Relaxed structures from a DFT study of La on Al's site in a stack of amorphous Al2O3 between TiN(001) electrodes with 5.2 more O per nm²

They can include metastable forms and reference structures, such as a clean host or a free molecule. Learned potentials proposed many of the starting structures, and made any amorphous part.

A periodic cell (Al67LaN65O114Ti65), relaxed in r2SCAN:
312
Lattice="10.79 0 0 0 10.79 0 0.1492 -0.0123 27.499" pbc="T T T"
Ti 8.819 4.135 0.023
N 0.97 0.53 0.136
N 9.302 2.167 0.134
N 6.797 3.807 0.141
N 0.17 4.603 0.113
Ti 2.317 5.017 0.087
N 4.324 5.44 0.111
N 8.477 6.343 0.118
Ti 10.623 6.846 0.089
Ti 8.05 8.476 0.063
N 7.622 10.452 0.142
N 5.146 1.31 0.151
N 2.669 2.969 0.151
N 1.832 7.147 0.245
N 5.946 7.951 0.202
N 10.118 8.833 0.176
N 3.498 9.614 0.215
N 8.871 4.227 2.139
N 9.704 0.095 2.198
Ti 0.977 0.528 2.232
N 3.069 0.91 2.21
Ti 5.143 1.338 2.214
N 7.213 1.741 2.2
Ti 9.295 2.128 2.218
N 0.582 2.57 2.18
Ti 2.686 2.962 2.231
N 4.728 3.391 2.233
Ti 6.769 3.786 2.221
Ti 0.172 4.601 2.2
N 2.245 5.05 2.192
Ti 4.329 5.451 2.249
N 6.385 5.887 2.167
Ti 8.449 6.316 2.197
N 10.54 6.729 2.189
N 3.9 7.546 2.224
Ti 5.931 7.974 2.23
N 8.04 8.396 2.175
N 1.411 9.232 2.224
Ti 3.49 9.641 2.245
N 5.555 10.047 2.211
Ti 7.624 10.481 2.234
Ti 1.858 7.155 2.26
Ti 10.124 8.857 2.257
Ti 9.704 0.094 4.332
N 0.988 0.501 4.329
N 5.144 1.326 4.328
Ti 7.217 1.745 4.34
N 9.291 2.159 4.322
Ti 0.576 2.577 4.344
N 2.652 2.987 4.331
N 6.798 3.817 4.331
Ti 8.874 4.239 4.313
N 0.16 4.651 4.318
Ti 2.232 5.063 4.316
Ti 6.387 5.886 4.32
N 8.46 6.311 4.315
Ti 10.531 6.725 4.299
N 1.818 7.141 4.349
N 5.97 7.969 4.335
Ti 8.046 8.387 4.303
N 10.118 8.807 4.347
Ti 1.401 9.215 4.335
N 3.479 9.627 4.339
Ti 5.557 10.046 4.347
N 7.632 10.464 4.335
Ti 3.07 0.909 4.352
Ti 4.731 3.398 4.367
N 4.311 5.474 4.351
Ti 3.892 7.554 4.366
Ti 0.981 0.483 6.434
Ti 5.148 1.312 6.426
Ti 9.304 2.142 6.432
Ti 2.637 2.988 6.427
Ti 6.807 3.822 6.45
Ti 0.15 4.676 6.418
Ti 8.481 6.349 6.422
N 10.521 6.734 6.446
Ti 5.996 7.983 6.423
Ti 3.474 9.624 6.424
Ti 7.649 10.45 6.433
N 9.708 0.085 6.46
N 3.063 0.91 6.482
N 7.222 1.739 6.474
N 0.574 2.583 6.481
N 4.722 3.402 6.494
N 8.878 4.243 6.472
N 2.222 5.068 6.479
Ti 4.297 5.488 6.466
N 6.391 5.9 6.474
Ti 1.771 7.146 6.455
N 3.894 7.557 6.494
N 8.046 8.395 6.474
Ti 10.104 8.805 6.463
N 1.395 9.215 6.468
N 5.56 10.042 6.473
N 1.021 0.508 8.485
N 5.131 1.321 8.489
N 9.308 2.169 8.476
N 2.645 2.974 8.501
N 6.812 3.807 8.497
N 4.311 5.495 8.521
N 8.441 6.347 8.498
N 1.778 7.137 8.477
N 5.994 7.974 8.506
N 10.087 8.812 8.528
N 3.482 9.622 8.494
N 7.639 10.464 8.533
Ti 4.664 3.329 8.647
Ti 8.904 4.228 8.645
N 0.134 4.684 8.556
Ti 3.055 0.877 8.689
Ti 7.232 1.694 8.71
Ti 0.604 2.568 8.696
Ti 2.151 5.11 8.739
Ti 6.461 5.953 8.683
Ti 3.91 7.605 8.651
Ti 1.402 9.194 8.805
Ti 5.543 10.043 8.752
Ti 9.76 0.109 8.873
Ti 8 8.456 8.873
Ti 10.432 6.776 8.964
O 9.99 0.2 10.548
O 7.17 1.926 10.49
O 4.837 3.607 10.491
O 8.643 4.154 10.528
O 2.481 5.197 10.499
O 6.28 5.598 10.483
O 3.914 7.331 10.514
O 1.57 9.006 10.508
O 5.512 9.963 10.547
O 3.112 0.918 10.59
O 0.588 2.632 10.584
Al 4.391 5.539 10.716
O 10.123 6.92 10.678
Al 6.765 3.786 10.821
O 7.874 8.557 10.773
Al 10.013 3.486 11.469
Al 2.002 1.912 11.646
Al 2.641 8.116 11.562
Al 4.371 0.156 11.734
Al 9.244 8.001 11.796
Al 6.832 9.647 11.975
O 2.672 3.409 12.222
Al 7.312 1.504 12.321
Al 1.915 5.025 12.285
O 3.592 9.399 12.345
Al 10.089 0.137 12.374
O 9.1 2.28 12.384
O 0.164 4.586 12.438
O 8.254 10.685 12.397
O 6.364 3.137 12.486
O 4.427 5.274 12.457
O 1.977 6.822 12.536
O 10.428 9.141 12.479
O 5.958 0.333 12.551
O 1.034 0.916 12.698
Al 4.481 3.343 12.657
O 3.97 1.502 12.902
O 6.049 8.556 13.242
O 8.602 7.799 13.446
Al 4.395 8.79 13.797
Al 9.271 2.513 14.143
Al 10.405 8.379 14.095
O 9.997 0.664 14.195
O 8.927 4.295 14.247
Al 4.785 5.663 14.188
Al 10.757 4.694 14.32
O 1.915 4.979 14.286
O 4.428 3.887 14.442
O 10.7 6.589 14.377
Al 1.927 6.883 14.432
O 3.824 7.215 14.387
O 1.442 8.66 14.396
Al 0.945 1.332 14.498
O 6.483 6.123 14.465
Al 7.162 7.908 14.534
Al 3.987 1.084 14.638
O 0.137 2.904 14.616
O 7.819 1.661 14.742
O 2.559 2.069 14.89
O 3.816 10.087 14.914
Al 8.744 -0.005 15.232
Al 7.782 5.17 15.215
O 7.296 9.773 15.239
Al 2.839 3.766 15.258
O 9.789 9.201 15.535
Al 2.227 9.581 15.629
O 1.307 0.233 15.896
O 5.149 1.507 15.894
Al 6.707 2.293 15.91
O 8.576 6.509 16.07
O 6.981 3.98 16.239
Al 10.435 6.534 16.203
O 1.48 6.828 16.179
O 6.162 7.92 16.296
O 10.602 4.795 16.39
O 4.178 5.505 16.426
Al 6.756 9.504 16.876
O 9.031 0.436 16.957
O 2.317 3.712 16.989
Al 5.265 6.645 17.079
O 2.66 8.852 17.205
Al 9.791 9.484 17.29
Al 0.614 3.731 17.505
O 10.862 2.064 17.584
Al 1.32 0.778 17.655
O 6.893 1.912 17.676
O 10.443 7.627 17.681
O 3.218 0.902 17.838
Al 5.028 1.435 17.788
Al 1.584 7.425 17.792
Al 3.547 4.674 17.894
O 8.119 9.165 17.935
O 5.497 10.225 17.919
Al 6.777 3.795 18.129
O 6.321 5.656 18.13
O 0.458 10.032 18.075
Al 9.096 1.752 18.215
O 4.78 3.298 18.176
Al 4.016 9.236 18.211
O 8.701 3.598 18.41
La 8.097 6.99 18.357
O 2.267 5.888 18.486
O 4.602 7.574 18.457
O 0.437 3.882 19.349
O 1.46 0.75 19.618
Al 3.188 1.016 19.644
O 1.42 7.879 19.619
O 5.014 1.229 19.747
Al 9.557 4.335 19.762
O 4.219 5.22 19.797
O 9.612 6.082 19.805
Al 0.891 9.849 19.794
O 3.695 9.888 19.834
O 6.577 3.717 19.902
O 9.217 1.216 19.994
Al 5.208 6.799 20.028
Al 4.823 3.323 20.152
Al 2.701 6.259 20.163
Al 10.597 7.455 20.249
O 6.262 8.443 20.235
O 10.01 9.168 20.2
Al 5.64 10.27 20.196
O 3.07 2.736 20.262
Al 1.537 3.445 20.684
Al 8.814 10.331 20.983
O 7.09 0.12 21.147
O 3.736 7.434 21.064
O 1.81 5.148 21.236
O 6.565 6.166 21.162
O 8.87 3.82 21.33
O 1.626 9.746 21.445
Al 6.903 4.328 21.518
Al 3.37 9.139 21.607
Al 9.612 2.094 21.656
Al 6.912 7.826 21.788
O 0.524 2.654 21.888
O 5.325 3.45 21.939
O 10.788 6.972 21.928
O 4.963 9.942 21.906
O 8.449 8.636 22.064
O 9.844 0.319 22.249
Al 6.016 0.337 22.657
Al 1.013 5.745 22.657
Al 0.62 10.455 22.74
Al 9.699 7.823 23.029
O 7.275 4.618 23.265
O 4.689 1.311 23.377
O 9.026 2.434 23.428
O 2.731 3.466 23.427
O 1.593 0.9 23.549
Al 4.47 3.306 23.53
O 6.374 7.689 23.494
O 3.038 9.435 23.462
Al 1.209 2.689 23.642
O 0.177 8.946 23.603
Al 8.998 4.308 23.666
O 0.14 4.555 23.656
O 2.069 6.745 23.654
O 4.671 5.263 23.821
O 8.966 6.41 23.772
O 7.316 10.601 23.789
Al 3.27 0.369 23.99
Al 6.279 5.913 23.992
Al 1.8 8.408 24.213
Al 8.502 1.054 24.441
Al 3.296 5.907 24.649
Al 6.923 9.013 24.618
O 4.858 3.272 25.392
O 9.696 0.24 25.464
O 0.694 2.858 25.465
Al 0.342 4.74 25.535
O 7.423 1.792 25.613
O 9.189 4.496 25.55
O 6.89 5.986 25.639
Al 8.729 6.439 25.555
O 3.889 7.295 25.58
O 8.215 8.272 25.602
O 5.67 9.704 25.614
O 3.257 0.76 25.671
O 2.158 5.078 25.708
O 10.623 6.537 25.758
O 1.636 9.078 25.77
Ti 4.887 3.34 27.102
Ti 9.854 0.09 27.214
Ti 7.33 1.706 27.338
Ti 0.754 2.498 27.294
Ti 4.011 7.544 27.322
Ti 5.655 9.994 27.346
Ti 3.24 0.895 27.382
Ti 6.473 5.881 27.49
Ti 1.569 9.249 27.478

A periodic cell (Al67LaN65O114Ti65), relaxed in r2SCAN:
312
Lattice="10.79 0 0 0 10.79 0 0.1492 -0.0123 27.499" pbc="T T T"
Ti 8.819 4.134 0.019
N 0.971 0.529 0.134
N 5.147 1.309 0.149
N 9.303 2.166 0.132
N 2.67 2.968 0.149
N 6.798 3.806 0.139
N 0.171 4.603 0.111
Ti 2.318 5.016 0.085
N 4.325 5.439 0.109
N 8.477 6.342 0.116
Ti 10.624 6.845 0.086
Ti 8.051 8.474 0.06
N 7.624 10.451 0.14
N 1.833 7.147 0.243
N 5.948 7.95 0.2
N 10.119 8.832 0.174
N 3.499 9.613 0.213
N 8.872 4.226 2.136
N 9.706 0.095 2.196
Ti 0.978 0.528 2.23
N 3.071 0.91 2.208
Ti 5.145 1.337 2.211
N 7.214 1.74 2.197
Ti 9.296 2.128 2.216
N 0.583 2.569 2.177
Ti 2.687 2.961 2.229
N 4.73 3.391 2.231
Ti 6.77 3.785 2.219
Ti 0.173 4.601 2.197
N 2.246 5.049 2.19
Ti 4.331 5.451 2.246
N 6.386 5.887 2.165
Ti 8.45 6.315 2.194
N 10.541 6.729 2.186
N 3.901 7.545 2.221
Ti 5.933 7.973 2.227
N 8.042 8.395 2.173
N 1.412 9.231 2.222
Ti 3.491 9.641 2.243
N 5.557 10.046 2.209
Ti 7.625 10.481 2.232
Ti 1.86 7.154 2.258
Ti 10.126 8.856 2.255
Ti 9.705 0.093 4.329
N 0.99 0.501 4.327
Ti 3.072 0.908 4.35
N 5.146 1.326 4.325
Ti 7.219 1.744 4.338
N 9.292 2.158 4.319
Ti 0.578 2.576 4.342
N 2.653 2.986 4.329
N 6.8 3.817 4.329
Ti 8.876 4.239 4.311
N 0.162 4.651 4.315
Ti 2.234 5.063 4.314
N 4.313 5.474 4.349
Ti 6.389 5.885 4.317
N 8.461 6.311 4.312
Ti 10.532 6.725 4.296
N 1.82 7.14 4.346
N 5.971 7.968 4.332
Ti 8.047 8.387 4.3
N 10.12 8.806 4.345
Ti 1.402 9.215 4.332
N 3.481 9.627 4.336
Ti 5.559 10.046 4.344
N 7.634 10.463 4.333
Ti 4.732 3.397 4.364
Ti 3.893 7.553 4.364
Ti 0.983 0.482 6.431
Ti 5.15 1.31 6.423
Ti 9.306 2.141 6.429
Ti 2.639 2.987 6.424
Ti 6.809 3.822 6.447
Ti 0.152 4.676 6.415
Ti 8.484 6.349 6.418
N 10.523 6.734 6.443
Ti 5.998 7.983 6.42
Ti 3.476 9.625 6.421
Ti 7.651 10.45 6.43
N 9.71 0.085 6.457
N 3.064 0.909 6.479
N 7.224 1.738 6.471
N 0.576 2.583 6.479
N 4.724 3.401 6.49
N 8.88 4.243 6.469
N 2.224 5.068 6.476
Ti 4.299 5.488 6.464
N 6.393 5.9 6.471
Ti 1.772 7.147 6.452
N 3.896 7.557 6.491
N 8.048 8.395 6.471
Ti 10.107 8.806 6.461
N 1.397 9.215 6.466
N 5.562 10.041 6.47
N 1.023 0.508 8.483
N 5.133 1.32 8.487
N 9.311 2.169 8.473
N 2.647 2.973 8.498
N 6.816 3.807 8.493
N 4.312 5.496 8.519
N 8.444 6.348 8.495
N 1.78 7.138 8.474
N 5.997 7.974 8.502
N 10.089 8.813 8.527
N 3.484 9.622 8.492
N 7.641 10.465 8.531
Ti 4.667 3.326 8.641
Ti 8.907 4.228 8.643
N 0.136 4.684 8.552
Ti 3.911 7.607 8.647
Ti 3.058 0.876 8.689
Ti 7.236 1.693 8.705
Ti 0.606 2.568 8.692
Ti 2.151 5.11 8.736
Ti 6.466 5.954 8.678
Ti 1.404 9.194 8.804
Ti 5.546 10.043 8.752
Ti 9.764 0.11 8.874
Ti 8.003 8.457 8.871
Ti 10.434 6.777 8.962
O 9.996 0.203 10.549
O 7.176 1.927 10.485
O 4.841 3.605 10.482
O 8.647 4.155 10.526
O 2.48 5.198 10.495
O 6.283 5.598 10.477
O 3.916 7.332 10.509
O 1.576 9.006 10.507
O 5.512 9.96 10.544
O 3.115 0.921 10.592
O 0.589 2.635 10.581
Al 4.391 5.536 10.697
O 10.127 6.923 10.677
Al 6.768 3.786 10.815
O 7.879 8.56 10.771
Al 10.017 3.491 11.47
Al 1.999 1.917 11.639
Al 2.648 8.117 11.562
Al 4.373 0.159 11.738
Al 9.252 8.008 11.794
Al 6.837 9.648 11.973
O 2.679 3.408 12.216
Al 7.319 1.506 12.314
Al 1.925 5.025 12.288
O 3.597 9.399 12.348
Al 10.095 0.142 12.378
O 9.104 2.283 12.383
O 0.172 4.587 12.439
O 4.428 5.274 12.437
O 8.26 10.687 12.398
O 5.965 0.337 12.54
O 6.368 3.139 12.48
O 1.987 6.823 12.538
O 10.438 9.145 12.479
O 1.04 0.924 12.701
Al 4.485 3.339 12.657
O 3.979 1.502 12.912
O 6.054 8.559 13.243
O 8.61 7.804 13.442
Al 4.4 8.795 13.801
Al 9.274 2.514 14.143
Al 4.803 5.673 14.148
Al 10.412 8.382 14.094
O 10.002 0.67 14.197
O 8.931 4.296 14.245
Al 10.765 4.696 14.322
O 1.924 4.981 14.291
O 4.445 3.905 14.434
O 10.707 6.591 14.377
Al 1.934 6.883 14.434
O 3.836 7.213 14.388
O 1.45 8.66 14.396
Al 0.956 1.349 14.499
O 6.493 6.125 14.451
Al 7.171 7.909 14.532
Al 3.986 1.094 14.648
O 0.137 2.91 14.618
O 7.822 1.663 14.747
O 2.569 2.097 14.898
O 3.82 10.093 14.918
Al 8.747 -0.003 15.233
Al 7.785 5.171 15.211
O 7.301 9.767 15.241
Al 2.869 3.796 15.285
O 9.796 9.203 15.534
Al 2.227 9.589 15.629
O 1.315 0.246 15.893
O 5.155 1.514 15.9
Al 6.713 2.3 15.914
O 8.577 6.516 16.059
O 6.981 3.989 16.244
Al 10.439 6.537 16.201
O 1.484 6.829 16.181
O 6.156 7.912 16.296
O 10.602 4.799 16.392
O 4.157 5.485 16.445
Al 6.756 9.496 16.876
O 9.027 0.432 16.959
O 2.315 3.706 17.011
Al 5.246 6.639 17.075
O 2.657 8.856 17.203
Al 9.79 9.484 17.29
Al 0.609 3.732 17.51
O 10.851 2.066 17.584
Al 1.316 0.784 17.655
O 6.905 1.915 17.68
O 10.444 7.627 17.68
O 3.221 0.897 17.839
Al 5.031 1.433 17.79
Al 1.584 7.427 17.794
Al 3.54 4.667 17.924
O 8.119 9.157 17.934
O 5.5 10.224 17.919
Al 6.773 3.799 18.135
O 6.302 5.663 18.144
O 0.458 10.035 18.07
Al 9.081 1.756 18.214
O 4.785 3.291 18.182
Al 4.011 9.241 18.208
La 8.096 6.981 18.346
O 8.697 3.61 18.413
O 2.252 5.888 18.496
O 4.586 7.574 18.452
O 0.433 3.88 19.355
O 1.459 0.752 19.615
Al 3.187 1.012 19.644
O 1.418 7.889 19.618
O 5.015 1.227 19.751
Al 9.556 4.338 19.768
O 4.21 5.212 19.793
O 9.608 6.086 19.804
Al 0.891 9.849 19.791
O 3.695 9.888 19.834
O 6.577 3.714 19.907
O 9.21 1.221 19.994
Al 5.21 6.789 20.012
Al 4.827 3.305 20.158
Al 2.697 6.259 20.168
Al 10.594 7.46 20.244
O 6.261 8.436 20.224
O 10.009 9.174 20.198
Al 5.64 10.262 20.193
O 3.069 2.732 20.264
Al 1.536 3.441 20.687
Al 8.812 10.331 20.98
O 7.088 0.116 21.143
O 3.738 7.43 21.061
O 1.81 5.144 21.241
O 6.557 6.162 21.163
O 8.871 3.825 21.338
O 1.627 9.749 21.443
Al 6.9 4.33 21.522
Al 3.37 9.134 21.605
Al 9.609 2.094 21.655
Al 6.904 7.824 21.782
O 0.523 2.649 21.89
O 5.325 3.444 21.942
O 10.788 6.974 21.923
O 4.969 9.928 21.905
O 8.443 8.633 22.058
O 9.84 0.318 22.248
Al 6.015 0.33 22.654
Al 1.009 5.747 22.657
Al 0.617 10.455 22.736
Al 9.695 7.823 23.022
O 7.272 4.618 23.268
O 4.686 1.303 23.373
O 9.024 2.433 23.427
O 2.731 3.456 23.428
Al 4.469 3.302 23.532
O 6.373 7.687 23.492
O 3.037 9.432 23.46
O 1.589 0.895 23.551
Al 1.207 2.685 23.643
O 0.173 8.945 23.599
Al 8.997 4.306 23.66
O 0.14 4.554 23.654
O 2.066 6.745 23.654
O 4.668 5.26 23.821
O 8.967 6.409 23.768
O 7.315 10.599 23.786
Al 3.267 0.366 23.988
Al 6.275 5.912 23.991
Al 1.794 8.409 24.209
Al 8.501 1.051 24.438
Al 3.295 5.909 24.648
Al 6.923 9.01 24.614
O 4.86 3.268 25.392
O 9.696 0.239 25.462
O 0.693 2.857 25.465
O 9.188 4.495 25.548
Al 0.341 4.739 25.533
O 7.422 1.789 25.611
O 6.889 5.986 25.637
Al 8.729 6.437 25.551
O 3.891 7.294 25.579
O 8.215 8.27 25.599
O 5.671 9.701 25.613
O 3.258 0.758 25.669
O 2.158 5.077 25.706
O 10.623 6.536 25.756
O 1.635 9.077 25.767
Ti 4.888 3.339 27.101
Ti 9.855 0.089 27.212
Ti 7.331 1.705 27.336
Ti 0.755 2.497 27.293
Ti 4.013 7.543 27.32
Ti 5.657 9.993 27.344
Ti 3.241 0.893 27.379
Ti 6.474 5.88 27.487
Ti 1.57 9.248 27.475

A periodic cell (Al67LaN65O114Ti65), relaxed in r2SCAN:
312
Lattice="10.79 0 0 0 10.79 0 0.1492 -0.0123 27.499" pbc="T T T"
Ti 6.31 5.923 0.001
N 0.968 0.537 0.144
N 9.297 2.171 0.148
Ti 8.811 4.133 0.057
N 0.158 4.607 0.141
Ti 2.308 5.029 0.098
N 4.308 5.481 0.085
N 8.476 6.352 0.134
Ti 10.619 6.849 0.112
Ti 8.06 8.489 0.078
N 7.612 10.454 0.146
N 5.144 1.309 0.163
N 2.667 2.971 0.163
N 6.793 3.813 0.161
N 1.836 7.155 0.244
N 5.925 7.945 0.191
N 10.116 8.84 0.185
N 3.493 9.598 0.213
N 9.7 0.097 2.204
Ti 0.977 0.53 2.241
N 3.066 0.91 2.215
Ti 5.137 1.333 2.221
N 7.206 1.742 2.208
Ti 9.291 2.128 2.232
N 0.578 2.572 2.19
Ti 2.683 2.968 2.24
N 4.722 3.398 2.235
Ti 6.758 3.789 2.229
N 8.865 4.23 2.155
Ti 0.168 4.604 2.213
N 2.24 5.056 2.204
N 6.377 5.894 2.172
Ti 8.441 6.325 2.206
N 10.537 6.734 2.203
N 3.893 7.549 2.248
Ti 5.911 7.974 2.227
N 8.034 8.399 2.183
N 1.407 9.233 2.232
Ti 3.484 9.627 2.24
N 5.548 10.046 2.213
Ti 7.617 10.481 2.242
Ti 4.321 5.473 2.257
Ti 1.864 7.162 2.27
Ti 10.125 8.862 2.269
Ti 9.698 0.094 4.338
N 0.984 0.503 4.336
N 5.14 1.327 4.335
Ti 7.21 1.745 4.346
N 9.286 2.16 4.333
Ti 0.574 2.578 4.35
N 2.648 2.988 4.339
N 6.793 3.819 4.34
Ti 8.868 4.241 4.323
N 0.156 4.652 4.33
Ti 2.228 5.064 4.326
Ti 6.382 5.888 4.326
N 8.454 6.313 4.325
Ti 10.526 6.727 4.308
N 5.965 7.97 4.339
Ti 8.04 8.388 4.307
Ti 1.398 9.216 4.343
N 3.475 9.628 4.344
N 7.627 10.465 4.342
Ti 3.067 0.909 4.357
Ti 4.726 3.4 4.372
N 4.306 5.476 4.357
N 1.815 7.142 4.358
Ti 3.886 7.556 4.382
N 10.114 8.808 4.355
Ti 5.553 10.046 4.355
Ti 0.976 0.486 6.439
Ti 5.147 1.316 6.434
Ti 9.298 2.144 6.442
Ti 2.632 2.988 6.434
Ti 0.146 4.672 6.429
Ti 8.476 6.347 6.432
Ti 5.995 7.98 6.431
Ti 3.472 9.623 6.432
Ti 7.644 10.452 6.441
N 9.704 0.085 6.466
N 3.06 0.91 6.483
N 7.218 1.739 6.481
N 0.57 2.583 6.487
N 4.718 3.401 6.504
Ti 6.803 3.819 6.459
N 8.873 4.242 6.484
N 2.219 5.067 6.489
Ti 4.296 5.486 6.473
N 6.387 5.899 6.482
N 10.516 6.732 6.455
Ti 1.766 7.145 6.463
N 3.891 7.556 6.504
N 8.041 8.394 6.477
Ti 10.099 8.803 6.469
N 1.391 9.215 6.474
N 5.556 10.041 6.483
N 1.017 0.507 8.483
N 5.131 1.323 8.496
N 9.303 2.17 8.486
N 2.643 2.974 8.508
N 6.803 3.8 8.513
N 4.312 5.49 8.525
N 8.435 6.344 8.506
N 1.776 7.134 8.486
N 5.992 7.973 8.516
N 10.082 8.809 8.529
N 3.483 9.619 8.5
N 7.635 10.462 8.536
N 0.132 4.68 8.569
Ti 3.053 0.876 8.683
Ti 7.222 1.693 8.74
Ti 0.607 2.564 8.727
Ti 4.661 3.336 8.665
Ti 8.9 4.224 8.653
Ti 2.153 5.106 8.744
Ti 6.453 5.947 8.696
Ti 3.908 7.601 8.654
Ti 5.547 10.042 8.743
Ti 1.395 9.197 8.803
Ti 9.751 0.107 8.86
Ti 7.998 8.45 8.892
Ti 10.431 6.774 8.967
O 9.973 0.192 10.534
O 7.153 1.908 10.519
O 4.823 3.604 10.529
O 8.633 4.138 10.536
O 2.494 5.19 10.508
O 6.278 5.591 10.497
O 3.911 7.334 10.522
O 1.555 9.018 10.505
O 3.105 0.896 10.565
O 0.605 2.622 10.6
O 5.549 9.994 10.556
O 10.122 6.921 10.68
Al 6.769 3.779 10.844
Al 4.397 5.557 10.768
O 7.875 8.547 10.784
Al 10.011 3.468 11.465
Al 2.626 8.124 11.552
Al 4.387 0.138 11.698
Al 2.057 1.879 11.698
Al 9.244 7.989 11.811
Al 6.826 9.643 11.989
Al 10.074 0.133 12.349
O 2.626 3.427 12.281
Al 1.862 5.049 12.255
O 3.596 9.396 12.322
Al 7.301 1.495 12.385
O 9.117 2.26 12.39
O 0.117 4.611 12.418
O 8.24 10.684 12.385
O 6.369 3.13 12.509
O 4.45 5.277 12.504
O 1.939 6.839 12.511
O 10.419 9.141 12.489
O 5.93 0.312 12.64
Al 4.486 3.373 12.619
O 1.02 0.868 12.671
O 3.934 1.508 12.799
O 6.054 8.522 13.222
O 8.61 7.792 13.463
Al 4.398 8.751 13.761
Al 9.309 2.503 14.146
Al 10.407 8.389 14.111
O 9.999 0.642 14.194
O 1.867 4.995 14.221
O 8.949 4.275 14.268
Al 10.739 4.719 14.312
Al 4.768 5.622 14.316
O 4.35 3.812 14.419
O 10.702 6.609 14.402
Al 1.923 6.879 14.421
O 3.795 7.206 14.352
O 1.447 8.648 14.411
Al 4.063 1.012 14.54
Al 0.929 1.22 14.478
O 6.51 6.095 14.46
Al 7.15 7.88 14.524
O 0.213 2.885 14.577
O 7.832 1.642 14.699
O 2.56 1.869 14.798
O 3.844 10.039 14.891
Al 2.671 3.588 14.957
Al 7.81 5.174 15.244
O 7.314 9.764 15.21
Al 8.761 10.758 15.244
O 9.819 9.2 15.572
Al 2.281 9.521 15.648
O 5.152 1.488 15.834
O 1.3 0.138 15.916
Al 6.712 2.266 15.873
O 8.606 6.501 16.133
O 7.019 3.937 16.206
Al 10.449 6.57 16.237
O 1.513 6.783 16.199
O 4.351 5.565 16.258
O 6.192 7.909 16.276
O 10.607 4.813 16.354
O 2.318 3.673 16.719
Al 6.772 9.494 16.844
O 9.066 0.455 16.947
Al 5.356 6.644 17.13
O 2.692 8.803 17.244
Al 9.868 9.499 17.34
O 0.152 2.079 17.448
Al 0.669 3.746 17.401
Al 3.602 4.565 17.515
Al 1.411 0.824 17.588
O 6.846 1.902 17.634
O 10.523 7.702 17.72
O 3.225 0.943 17.838
Al 5.063 1.391 17.757
Al 1.714 7.31 17.831
O 5.469 10.208 17.803
O 8.145 9.185 17.907
Al 6.828 3.757 18.1
O 6.43 5.6 18.051
Al 9.279 1.734 18.174
O 4.764 3.358 18.167
Al 4.055 9.207 18.241
O 0.443 10.234 18.245
O 8.756 3.484 18.404
O 2.59 5.74 18.392
La 8.089 7.032 18.433
O 4.752 7.581 18.533
O 0.497 3.871 19.228
Al 3.278 1.073 19.649
O 1.535 7.489 19.638
O 1.49 1.227 19.66
O 5.107 1.176 19.662
Al 9.629 4.319 19.704
O 9.665 6.067 19.738
O 3.693 9.938 19.813
O 6.626 3.751 19.879
O 9.588 1.077 19.982
Al 0.395 10.611 19.971
O 4.37 5.308 20.149
Al 4.857 3.536 20.187
Al 2.746 6.152 20.164
Al 5.197 6.899 20.219
Al 10.681 7.489 20.183
O 9.952 9.169 20.237
Al 5.667 10.327 20.272
O 3.247 2.751 20.376
O 6.296 8.527 20.395
Al 1.563 3.216 20.524
O 3.706 7.526 21.104
O 7.157 0.175 21.22
O 1.797 4.99 21.154
O 6.706 6.202 21.178
Al 8.788 10.175 21.227
O 8.937 3.734 21.258
O 1.525 9.971 21.312
Al 7.014 4.308 21.506
Al 3.273 9.238 21.511
Al 9.703 2.079 21.725
O 0.601 2.647 21.913
O 10.754 6.924 21.872
Al 7.008 7.807 21.872
O 4.878 10.128 21.917
O 5.47 3.395 21.973
O 8.502 8.652 22.241
O 9.932 0.28 22.314
Al 0.986 5.66 22.524
Al 6.014 0.43 22.698
Al 0.747 10.4 22.868
Al 9.821 7.777 23.087
O 7.359 4.624 23.257
O 9.055 2.427 23.446
O 2.944 9.473 23.387
O 4.699 1.385 23.465
O 2.056 6.609 23.542
O 6.39 7.696 23.531
O 1.665 0.975 23.582
Al 4.573 3.317 23.55
O 2.799 3.683 23.601
O 0.328 8.846 23.631
Al 1.28 2.766 23.666
Al 9.038 4.294 23.735
O 0.148 4.529 23.657
O 4.77 5.244 23.803
O 8.997 6.409 23.813
O 7.31 10.635 23.819
Al 3.303 0.37 24.009
Al 6.347 5.911 23.995
Al 2.024 8.232 24.306
Al 8.516 1.067 24.48
Al 3.208 5.604 24.468
Al 6.943 9.03 24.635
O 4.888 3.3 25.431
O 3.626 7.261 25.408
O 9.707 0.235 25.48
O 0.705 2.866 25.484
O 7.43 1.817 25.63
O 9.203 4.49 25.581
Al 0.328 4.747 25.562
Al 8.739 6.454 25.587
O 8.224 8.285 25.624
O 5.644 9.673 25.608
O 3.285 0.724 25.695
O 6.912 5.985 25.652
O 2.116 5.073 25.752
O 10.629 6.541 25.782
O 1.663 9.103 25.764
Ti 4.888 3.355 27.138
Ti 9.854 0.098 27.236
Ti 3.944 7.519 27.16
Ti 0.754 2.503 27.311
Ti 3.241 0.903 27.4
Ti 7.321 1.704 27.357
Ti 5.636 9.973 27.351
Ti 1.559 9.26 27.467
